Relaxed structures: Ge/Si0.25Ge0.6875Sn0.0625 on Si0.5Ge0.5(001)

Each layer is strained to the substrate's lattice, and an alloy is one quasirandom cell.

A superlattice of the two layers (Ge79Si14Sn3), relaxed in r2SCAN:
96
Lattice="7.8362 0 0 0 7.8362 0 0 0 34.3872" pbc="T T T"
Ge 7.819 0.001 0.675
Ge 7.811 3.92 0.664
Ge 3.924 0.121 0.752
Ge 3.933 3.798 0.757
Ge 1.935 0.019 2.135
Ge 1.932 3.9 2.125
Ge 5.891 0.031 2.16
Ge 5.895 3.888 2.166
Ge 1.924 1.962 3.592
Ge 5.907 1.958 3.626
Ge 1.961 5.875 3.552
Ge 5.869 5.879 3.564
Ge 3.908 1.96 5.008
Ge 0 5.877 4.998
Ge 3.913 5.876 5.007
Ge 0.006 1.96 5.067
Ge 3.913 0.001 6.447
Ge 3.914 3.918 6.449
Ge 0.001 3.935 6.464
Ge 0.002 7.82 6.462
Ge 1.961 3.924 7.894
Ge 5.873 3.923 7.891
Ge 1.96 7.831 7.892
Ge 5.874 7.832 7.889
Ge 1.957 1.958 9.324
Ge 5.879 1.959 9.326
Ge 1.961 5.878 9.33
Ge 5.876 5.878 9.332
Ge 0.003 1.96 10.769
Ge 3.916 1.956 10.762
Ge 0.004 5.876 10.768
Ge 3.915 5.88 10.76
Ge 0.008 3.919 12.212
Ge 3.913 3.923 12.189
Ge 0.005 7.835 12.207
Ge 3.917 7.831 12.2
Ge 5.867 3.926 13.623
Ge 1.965 7.832 13.649
Ge 5.875 7.827 13.635
Ge 1.973 3.921 13.652
Ge 5.86 1.963 15.041
Ge 1.982 1.956 15.082
Ge 1.966 5.879 15.099
Ge 5.877 5.871 15.08
Ge 3.942 1.953 16.538
Ge 7.819 1.985 16.453
Ge 3.931 5.881 16.544
Ge 7.831 5.856 16.529
Si 3.961 0.002 17.939
Ge 7.799 0.043 17.903
Si 3.935 3.914 17.913
Si 7.826 3.88 17.88
Ge 1.948 3.873 19.247
Ge 1.974 0.04 19.274
Si 5.872 0.004 19.328
Ge 5.897 3.913 19.301
Ge 1.87 5.869 20.601
Si 5.97 5.898 20.64
Ge 5.848 1.936 20.777
Ge 1.994 1.962 20.777
Ge 0.001 5.881 22.116
Sn 3.918 5.877 22.109
Ge 0.008 1.956 22.193
Si 3.915 1.959 22.211
Ge 0.023 3.941 23.603
Ge 0.028 7.813 23.608
Ge 3.892 0.079 23.658
Ge 3.896 3.84 23.652
Ge 5.883 3.981 25.003
Ge 5.887 7.771 25.009
Ge 1.957 3.93 25.118
Ge 1.953 7.824 25.124
Si 1.967 5.877 26.519
Ge 5.868 5.873 26.498
Ge 1.979 1.959 26.573
Sn 5.861 1.962 26.559
Ge 0.024 5.855 27.93
Ge 0.084 1.984 28.046
Ge 3.893 5.88 27.951
Si 3.835 1.954 28.073
Si 0.019 3.928 29.371
Si 3.896 3.92 29.363
Si 3.92 7.832 29.386
Ge 7.829 7.829 29.395
Ge 5.88 3.926 30.73
Ge 1.954 3.924 30.763
Ge 1.981 7.829 30.792
Si 5.854 7.828 30.754
Si 5.942 5.899 32.085
Ge 5.84 1.936 32.187
Ge 1.99 1.965 32.231
Ge 1.888 5.87 32.182
Si 3.925 1.963 33.647
Ge 7.822 1.956 33.617
Ge 7.78 5.884 33.599
Sn 3.965 5.875 33.655
